Relaxed structures from a DFT study of Nb on Si's site at the Frank partial of vacancy type in Si (Fd-3m)

They can include metastable forms and reference structures, such as a clean host or a free molecule. Learned potentials proposed many of the starting structures, and made any amorphous part.

The defect in the dipole's cell (NbSi615, net moment 1 μB), relaxed in r2SCAN:
616
Lattice="21.269 -20.057 -2.2998 19.0102 20.057 1.6686 0 0 15.3992" pbc="T T T"
Si 34.019 -6.031 -0.564
Si 34.007 -3.631 -0.566
Si 29.572 -3.104 -0.571
Si 36.25 -2.784 -0.592
Si 36.245 -0.39 -0.602
Si 31.844 -7.038 -0.528
Si 22.998 -13.387 -0.356
Si 23.028 -11.035 -0.363
Si 29.716 -10.604 -0.444
Si 25.257 -10.165 -0.393
Si 25.29 -7.805 -0.397
Si 20.736 -7.301 -0.36
Si 27.479 -6.801 -0.433
Si 20.727 -4.994 -0.361
Si 27.515 -4.422 -0.43
Si 22.928 -4.224 -0.372
Si 18.606 -1.135 -0.385
Si 18.434 -17.277 -0.322
Si 20.709 -16.525 -0.335
Si 20.741 -14.175 -0.333
Si 16.184 -13.318 -0.291
Si 16.2 -10.956 -0.288
Si 18.482 -10.34 -0.325
Si 18.497 -8.022 -0.337
Si 14.021 -6.876 -0.292
Si 14.038 -4.542 -0.331
Si 16.345 -4.167 -0.349
Si 22.778 -1.944 -0.313
Si 11.763 -9.708 -0.189
Si 11.731 -7.32 -0.16
Si 24.894 -1.127 -0.249
Si 24.75 1.139 -0.215
Si 26.992 1.484 -0.209
Si 7.359 -6.051 -0.08
Si 7.392 -3.634 -0.039
Si 9.662 -2.884 -0.045
Si 0.565 0.391 0.034
Si 2.814 -0.383 0.051
Si 7.315 0.437 0.135
Si 9.551 -0.349 0.244
Si 13.188 -1.364 1.27
Si 32.785 -0.399 1.313
Si 39.691 -0.38 1.317
Si 30.46 0.431 1.322
Si 37.441 0.396 1.302
Si 30.696 -6.301 1.4
Si 30.671 -3.853 1.394
Si 32.854 -2.841 1.362
Si 15.467 -1.137 1.423
Si 30.597 2.946 1.401
Si 32.876 3.666 1.39
Si 32.919 6.084 1.422
Si 26.371 -13.264 1.539
Si 26.396 -10.889 1.526
Si 28.579 -9.893 1.485
Si 28.608 -7.507 1.481
Si 24.126 -7.144 1.535
Si 24.128 -4.813 1.542
Si 26.326 -3.877 1.518
Si 19.619 -1.921 1.549
Si 15.442 1.128 1.52
Si 28.56 7.363 1.495
Si 28.524 9.749 1.523
Si 21.86 -17.289 1.586
Si 24.119 -16.493 1.575
Si 17.321 -14.12 1.624
Si 24.142 -14.131 1.565
Si 19.598 -13.422 1.596
Si 19.625 -11.083 1.594
Si 21.879 -10.318 1.566
Si 15.115 -10.086 1.645
Si 21.898 -7.985 1.56
Si 15.111 -7.743 1.628
Si 17.4 -7.238 1.591
Si 17.421 -4.941 1.577
Si 19.64 -4.226 1.568
Si 12.968 -3.65 1.592
Si 21.763 -1.151 1.599
Si 17.55 1.95 1.588
Si 23.959 4.185 1.64
Si 26.262 4.573 1.633
Si 26.271 6.91 1.606
Si 21.792 8.038 1.645
Si 21.803 10.357 1.647
Si 24.083 10.981 1.613
Si 24.095 13.343 1.627
Si 12.842 -10.632 1.72
Si 26.152 -1.572 1.674
Si 27.681 0.308 1.673
Si 21.706 1.15 1.653
Si 23.85 1.912 1.731
Si 17.365 4.228 1.67
Si 12.779 4.42 1.736
Si 19.566 5.005 1.655
Si 19.553 7.312 1.669
Si 14.994 7.809 1.713
Si 15.022 10.17 1.721
Si 17.25 11.043 1.688
Si 17.275 13.397 1.693
Si 19.532 14.186 1.668
Si 19.557 16.536 1.68
Si 21.832 17.29 1.668
Si 8.415 -6.992 1.828
Si 10.66 -6.364 1.79
Si 10.664 -3.946 1.838
Si 12.805 6.798 1.755
Si 10.559 10.607 1.782
Si 3.974 -3.552 1.916
Si 6.246 -2.802 1.904
Si 10.697 3.143 1.933
Si 6.232 3.656 1.938
Si 6.243 6.05 1.912
Si 8.422 7.049 1.879
Si 6.194 -0.39 2.034
Si 3.956 0.405 1.987
Si 3.995 2.797 1.95
Si 10.57 0.678 2.225
Si 12.614 -0.117 3.137
Si 36.266 -2.783 3.246
Si 36.302 -0.389 3.213
Si 34.06 0.407 3.184
Si 31.854 -7.051 3.31
Si 34.027 -6.037 3.278
Si 34.028 -3.638 3.263
Si 34.025 2.828 3.297
Si 36.297 3.571 3.278
Si 29.715 -10.602 3.407
Si 27.446 -6.881 3.422
Si 27.455 -4.538 3.435
Si 29.453 -3.244 3.361
Si 16.464 -1.898 3.369
Nb 29.188 -0.601 3.393
Si 14.232 1.585 3.44
Si 29.658 4.013 3.376
Si 29.632 6.422 3.405
Si 31.879 7.039 3.363
Si 18.437 -17.277 3.527
Si 20.71 -16.528 3.514
Si 20.739 -14.179 3.517
Si 22.994 -13.396 3.494
Si 23.019 -11.048 3.487
Si 18.491 -10.331 3.525
Si 25.245 -10.191 3.458
Si 18.504 -8.014 3.513
Si 25.263 -7.843 3.457
Si 20.743 -7.295 3.49
Si 20.736 -4.988 3.489
Si 14.039 -4.542 3.519
Si 16.345 -4.167 3.501
Si 22.939 -4.218 3.477
Si 22.78 -1.935 3.52
Si 18.608 -1.136 3.466
Si 18.554 1.164 3.517
Si 25.182 7.777 3.534
Si 25.176 10.121 3.53
Si 27.449 10.678 3.466
Si 16.205 -13.3 3.559
Si 16.211 -10.942 3.562
Si 14.022 -6.875 3.558
Si 24.904 -1.14 3.568
Si 24.907 1.12 3.635
Si 20.697 1.935 3.57
Si 27.361 3.687 3.556
Si 13.979 3.869 3.635
Si 20.662 4.241 3.574
Si 16.168 4.821 3.606
Si 22.88 4.959 3.565
Si 16.162 7.148 3.628
Si 22.895 7.258 3.565
Si 18.389 7.996 3.599
Si 18.403 10.328 3.607
Si 20.657 11.098 3.578
Si 13.898 13.271 3.65
Si 20.68 13.437 3.587
Si 16.127 14.14 3.621
Si 22.958 14.141 3.561
Si 16.143 16.504 3.621
Si 18.403 17.299 3.607
Si 11.764 -9.705 3.662
Si 11.732 -7.319 3.691
Si 27.189 1.373 3.726
Si 11.668 7.493 3.692
Si 11.702 9.883 3.693
Si 13.878 10.892 3.652
Si 7.359 -6.05 3.769
Si 7.391 -3.633 3.811
Si 9.662 -2.884 3.805
Si 9.563 6.32 3.803
Si 2.815 -0.382 3.9
Si 0.565 0.391 3.88
Si 7.368 2.873 3.867
Si 9.551 3.89 3.852
Si 7.312 0.438 3.984
Si 9.548 -0.348 4.093
Si 30.867 0.515 4.991
Si 13.187 -1.365 5.119
Si 33.015 -0.412 5.122
Si 30.729 -3.951 5.208
Si 32.89 -2.86 5.185
Si 39.697 -0.379 5.167
Si 37.449 0.395 5.151
Si 32.93 3.704 5.245
Si 28.58 -9.899 5.344
Si 28.614 -7.516 5.339
Si 30.729 -6.362 5.259
Si 15.465 -1.136 5.272
Si 30.676 2.99 5.288
Si 32.946 6.11 5.273
Si 28.562 7.371 5.35
Si 21.861 -17.289 5.437
Si 24.12 -16.494 5.427
Si 24.142 -14.132 5.417
Si 19.601 -13.422 5.449
Si 26.371 -13.265 5.392
Si 19.624 -11.084 5.446
Si 26.397 -10.892 5.38
Si 21.877 -10.323 5.418
Si 21.892 -7.991 5.414
Si 17.402 -7.236 5.441
Si 24.117 -7.158 5.39
Si 17.424 -4.939 5.426
Si 24.11 -4.832 5.403
Si 19.644 -4.224 5.417
Si 26.301 -3.916 5.377
Si 12.968 -3.651 5.442
Si 19.629 -1.918 5.396
Si 21.777 -1.15 5.444
Si 15.44 1.129 5.37
Si 17.549 1.95 5.437
Si 26.277 6.907 5.449
Si 28.526 9.754 5.376
Si 17.326 -14.118 5.477
Si 15.117 -10.084 5.495
Si 15.112 -7.741 5.478
Si 26.086 -1.625 5.494
Si 21.745 1.151 5.484
Si 23.904 1.901 5.545
Si 17.365 4.228 5.519
Si 23.966 4.178 5.481
Si 26.268 4.57 5.469
Si 19.566 5.005 5.503
Si 19.552 7.312 5.518
Si 21.791 8.038 5.493
Si 21.802 10.357 5.496
Si 17.249 11.044 5.537
Si 24.083 10.981 5.463
Si 24.094 13.343 5.477
Si 17.275 13.397 5.54
Si 19.532 14.187 5.517
Si 19.557 16.537 5.527
Si 21.832 17.291 5.517
Si 12.843 -10.631 5.57
Si 10.659 -6.363 5.641
Si 12.777 4.421 5.586
Si 12.803 6.799 5.604
Si 14.993 7.809 5.562
Si 15.021 10.17 5.569
Si 10.563 10.598 5.624
Si 8.414 -6.991 5.679
Si 10.663 -3.945 5.688
Si 27.779 0.02 5.71
Si 8.421 7.05 5.73
Si 3.973 -3.551 5.765
Si 6.245 -2.801 5.753
Si 3.955 0.405 5.837
Si 3.995 2.798 5.8
Si 10.696 3.143 5.783
Si 6.231 3.657 5.789
Si 6.242 6.05 5.763
Si 6.194 -0.389 5.884
Si 10.567 0.678 6.075
Si 29.809 -0.695 6.79
Si 12.611 -0.118 6.987
Si 34.035 -6.047 7.129
Si 34.036 -3.649 7.106
Si 29.616 -3.165 7.114
Si 36.276 -2.789 7.097
Si 36.343 -0.395 7.084
Si 34.123 0.411 7.056
Si 36.312 3.574 7.133
Si 31.868 -7.077 7.176
Si 16.466 -1.897 7.215
Si 34.048 2.829 7.151
Si 29.646 4.022 7.219
Si 31.881 7.041 7.213
Si 23 -13.387 7.346
Si 23.029 -11.036 7.339
Si 29.718 -10.61 7.263
Si 25.258 -10.167 7.309
Si 25.29 -7.808 7.308
Si 20.736 -7.3 7.343
Si 27.482 -6.807 7.272
Si 20.727 -4.993 7.342
Si 27.519 -4.428 7.281
Si 22.927 -4.223 7.333
Si 18.611 -1.136 7.31
Si 14.227 1.585 7.287
Si 29.634 6.427 7.257
Si 27.448 10.68 7.317
Si 18.445 -17.275 7.383
Si 20.716 -16.524 7.368
Si 20.745 -14.174 7.369
Si 16.19 -13.317 7.409
Si 16.202 -10.955 7.413
Si 18.483 -10.34 7.376
Si 18.497 -8.021 7.364
Si 14.022 -6.874 7.408
Si 14.039 -4.541 7.369
Si 16.346 -4.166 7.35
Si 22.78 -1.941 7.371
Si 24.897 -1.13 7.431
Si 18.572 1.165 7.356
Si 20.72 1.933 7.402
Si 27.349 3.662 7.378
Si 20.664 4.24 7.42
Si 22.883 4.954 7.407
Si 22.897 7.254 7.41
Si 25.184 7.772 7.378
Si 18.387 7.997 7.448
Si 25.176 10.118 7.378
Si 20.656 11.099 7.427
Si 20.68 13.438 7.436
Si 22.957 14.143 7.409
Si 11.763 -9.706 7.512
Si 11.732 -7.319 7.541
Si 24.907 1.137 7.486
Si 13.978 3.87 7.484
Si 16.168 4.822 7.454
Si 16.161 7.149 7.477
Si 11.668 7.493 7.543
Si 11.702 9.883 7.544
Si 18.402 10.329 7.456
Si 13.88 10.889 7.501
Si 13.902 13.267 7.497
Si 16.13 14.139 7.47
Si 16.147 16.503 7.468
Si 18.407 17.3 7.457
Si 7.357 -6.049 7.62
Si 27.202 1.345 7.591
Si 7.39 -3.632 7.661
Si 9.661 -2.883 7.655
Si 0.567 0.391 7.734
Si 7.367 2.873 7.717
Si 9.55 3.889 7.702
Si 9.562 6.32 7.654
Si 2.815 -0.383 7.752
Si 7.31 0.438 7.836
Si 9.548 -0.348 7.944
Si 30.735 0.368 8.814
Si 32.97 -0.422 8.931
Si 32.913 -2.862 9.034
Si 13.191 -1.364 8.969
Si 39.708 -0.381 9.028
Si 37.467 0.396 9.018
Si 30.722 -6.327 9.092
Si 30.739 -3.893 9.054
Si 15.47 -1.136 9.121
Si 30.628 2.918 9.092
Si 32.897 3.663 9.087
Si 32.926 6.083 9.121
Si 26.371 -13.262 9.242
Si 26.399 -10.886 9.229
Si 28.579 -9.888 9.191
Si 28.617 -7.499 9.185
Si 24.124 -7.143 9.237
Si 24.125 -4.816 9.246
Si 26.316 -3.871 9.221
Si 19.623 -1.921 9.243
Si 15.441 1.129 9.211
Si 28.559 7.37 9.198
Si 28.524 9.754 9.226
Si 21.86 -17.29 9.291
Si 24.12 -16.493 9.278
Si 17.32 -14.123 9.326
Si 24.143 -14.13 9.268
Si 19.597 -13.423 9.298
Si 19.624 -11.084 9.296
Si 21.878 -10.318 9.267
Si 15.111 -10.09 9.345
Si 21.897 -7.986 9.262
Si 15.108 -7.746 9.328
Si 17.398 -7.24 9.292
Si 17.419 -4.942 9.277
Si 19.637 -4.227 9.269
Si 12.968 -3.65 9.292
Si 21.768 -1.153 9.291
Si 21.737 1.147 9.33
Si 17.55 1.95 9.272
Si 23.961 4.177 9.328
Si 26.265 4.553 9.305
Si 19.565 5.006 9.349
Si 26.276 6.895 9.29
Si 21.79 8.037 9.338
Si 21.801 10.357 9.344
Si 24.081 10.984 9.308
Si 24.093 13.346 9.325
Si 12.838 -10.64 9.419
Si 26.087 -1.58 9.372
Si 23.891 1.901 9.4
Si 17.365 4.228 9.366
Si 12.778 4.421 9.436
Si 19.551 7.313 9.365
Si 14.993 7.809 9.412
Si 15.022 10.169 9.42
Si 17.25 11.044 9.388
Si 17.276 13.397 9.391
Si 19.532 14.186 9.367
Si 19.558 16.537 9.378
Si 21.833 17.291 9.368
Si 8.414 -6.99 9.528
Si 10.659 -6.363 9.49
Si 10.664 -3.945 9.537
Si 12.804 6.8 9.455
Si 10.57 10.582 9.486
Si 3.972 -3.552 9.618
Si 6.244 -2.802 9.605
Si 27.719 0.117 9.62
Si 10.697 3.144 9.633
Si 6.231 3.655 9.64
Si 6.242 6.048 9.615
Si 8.422 7.045 9.584
Si 6.191 -0.389 9.736
Si 3.951 0.404 9.692
Si 3.994 2.797 9.652
Si 10.571 0.678 9.925
Si 29.709 -0.672 10.676
Si 12.617 -0.115 10.836
Si 36.274 -2.786 10.949
Si 36.306 -0.391 10.923
Si 34.069 0.41 10.891
Si 31.858 -7.049 11.019
Si 34.033 -6.042 10.98
Si 34.04 -3.646 10.965
Si 29.588 -3.14 10.964
Si 34.029 2.825 10.998
Si 36.3 3.57 10.98
Si 29.717 -10.601 11.109
Si 27.481 -6.801 11.118
Si 27.511 -4.423 11.126
Si 16.469 -1.899 11.066
Si 14.238 1.586 11.136
Si 29.628 3.986 11.05
Si 29.628 6.405 11.096
Si 31.872 7.029 11.061
Si 18.429 -17.278 11.234
Si 20.706 -16.527 11.217
Si 20.74 -14.176 11.219
Si 22.997 -13.388 11.195
Si 23.028 -11.035 11.187
Si 18.481 -10.341 11.225
Si 25.257 -10.164 11.158
Si 18.497 -8.023 11.213
Si 25.291 -7.805 11.155
Si 20.736 -7.3 11.19
Si 20.73 -4.994 11.189
Si 14.037 -4.542 11.218
Si 16.343 -4.167 11.2
Si 22.931 -4.22 11.178
Si 22.76 -1.94 11.226
Si 18.614 -1.137 11.163
Si 18.551 1.163 11.198
Si 20.692 1.934 11.237
Si 27.324 3.681 11.24
Si 25.178 7.779 11.215
Si 25.174 10.122 11.221
Si 27.446 10.681 11.165
Si 16.185 -13.32 11.259
Si 16.199 -10.957 11.262
Si 14.02 -6.876 11.258
Si 24.867 -1.12 11.286
Si 13.981 3.87 11.335
Si 20.659 4.24 11.267
Si 16.17 4.821 11.304
Si 22.876 4.958 11.253
Si 16.162 7.149 11.328
Si 22.892 7.257 11.256
Si 18.389 7.996 11.298
Si 18.403 10.329 11.307
Si 20.657 11.097 11.277
Si 20.679 13.437 11.287
Si 16.133 14.137 11.323
Si 22.956 14.141 11.261
Si 16.149 16.501 11.322
Si 18.409 17.299 11.309
Si 11.762 -9.708 11.36
Si 11.731 -7.321 11.39
Si 24.849 1.146 11.362
Si 11.671 7.488 11.399
Si 11.707 9.875 11.403
Si 13.882 10.888 11.354
Si 13.906 13.266 11.351
Si 7.358 -6.05 11.47
Si 7.391 -3.633 11.511
Si 9.662 -2.884 11.504
Si 27.127 1.383 11.479
Si 9.564 6.317 11.507
Si 2.812 -0.383 11.61
Si 0.561 0.39 11.597
Si 7.369 2.872 11.568
Si 9.552 3.888 11.554
Si 7.314 0.437 11.685
Si 9.551 -0.348 11.793
Si 30.705 0.376 12.675
Si 13.19 -1.364 12.817
Si 32.938 -0.417 12.79
Si 30.713 -6.308 12.943
Si 30.719 -3.869 12.911
Si 32.898 -2.855 12.886
Si 39.673 -0.38 12.882
Si 37.412 0.393 12.877
Si 30.614 2.917 12.939
Si 32.884 3.66 12.938
Si 28.579 -9.884 13.038
Si 28.615 -7.494 13.033
Si 15.469 -1.136 12.97
Si 32.921 6.08 12.97
Si 28.555 7.365 13.04
Si 21.86 -17.289 13.137
Si 24.119 -16.492 13.126
Si 24.143 -14.129 13.116
Si 19.592 -13.426 13.147
Si 26.371 -13.26 13.09
Si 19.622 -11.086 13.144
Si 26.399 -10.884 13.077
Si 21.877 -10.319 13.116
Si 21.897 -7.986 13.111
Si 17.398 -7.24 13.141
Si 24.124 -7.143 13.085
Si 17.419 -4.943 13.125
Si 24.124 -4.815 13.094
Si 19.638 -4.228 13.116
Si 26.312 -3.866 13.07
Si 12.968 -3.65 13.142
Si 19.624 -1.922 13.102
Si 15.447 1.129 13.065
Si 17.557 1.949 13.13
Si 26.242 4.603 13.145
Si 26.262 6.928 13.135
Si 28.524 9.751 13.071
Si 17.313 -14.127 13.176
Si 15.111 -10.09 13.194
Si 15.108 -7.746 13.177
Si 26.073 -1.576 13.213
Si 21.769 -1.152 13.154
Si 21.674 1.147 13.177
Si 23.805 1.918 13.241
Si 17.367 4.227 13.217
Si 23.945 4.19 13.182
Si 19.567 5.004 13.201
Si 19.553 7.311 13.216
Si 21.792 8.035 13.19
Si 21.803 10.355 13.195
Si 17.251 11.044 13.24
Si 24.083 10.978 13.16
Si 24.094 13.341 13.175
Si 17.275 13.397 13.246
Si 19.531 14.186 13.22
Si 19.555 16.537 13.233
Si 21.83 17.29 13.22
Si 12.838 -10.639 13.268
Si 10.659 -6.364 13.34
Si 12.78 4.419 13.288
Si 12.806 6.797 13.309
Si 14.995 7.809 13.264
Si 15.022 10.17 13.274
Si 10.565 10.6 13.331
Si 8.415 -6.993 13.377
Si 10.664 -3.946 13.387
Si 8.422 7.051 13.432
Si 3.974 -3.553 13.466
Si 6.246 -2.803 13.454
Si 27.693 0.128 13.453
Si 3.959 0.405 13.54
Si 3.996 2.798 13.502
Si 10.698 3.142 13.483
Si 6.232 3.657 13.49
Si 6.244 6.051 13.464
Si 6.197 -0.39 13.585
Si 10.572 0.677 13.775
Si 29.674 -0.612 14.574
Si 12.617 -0.116 14.686
Si 33.975 0.398 14.79
Si 36.286 3.565 14.831
Si 16.463 -1.898 14.917
Si 34.009 2.818 14.854
Si 29.622 3.997 14.899
Si 29.625 6.411 14.942
Si 31.87 7.031 14.909
Si 14.237 1.584 14.987
Si 27.448 10.677 15.014
Si 18.554 1.165 15.064
Si 20.697 1.935 15.115
Si 27.309 3.754 15.07
Si 20.659 4.241 15.123
Si 22.877 4.96 15.115
Si 22.894 7.259 15.114
Si 25.181 7.774 15.081
Si 18.391 7.994 15.149
Si 25.175 10.119 15.079
Si 20.658 11.096 15.127
Si 20.681 13.436 15.137
Si 22.958 14.14 15.11
Si 13.982 3.867 15.185
Si 16.171 4.82 15.155
Si 16.164 7.147 15.178
Si 11.668 7.495 15.246
Si 11.701 9.888 15.25
Si 18.404 10.327 15.157
Si 13.878 10.894 15.206
Si 13.896 13.273 15.207
Si 16.126 14.141 15.175
Si 16.138 16.506 15.18
Si 18.399 17.3 15.163
Si 7.369 2.872 15.417
Si 9.552 3.889 15.402
Si 9.565 6.319 15.353
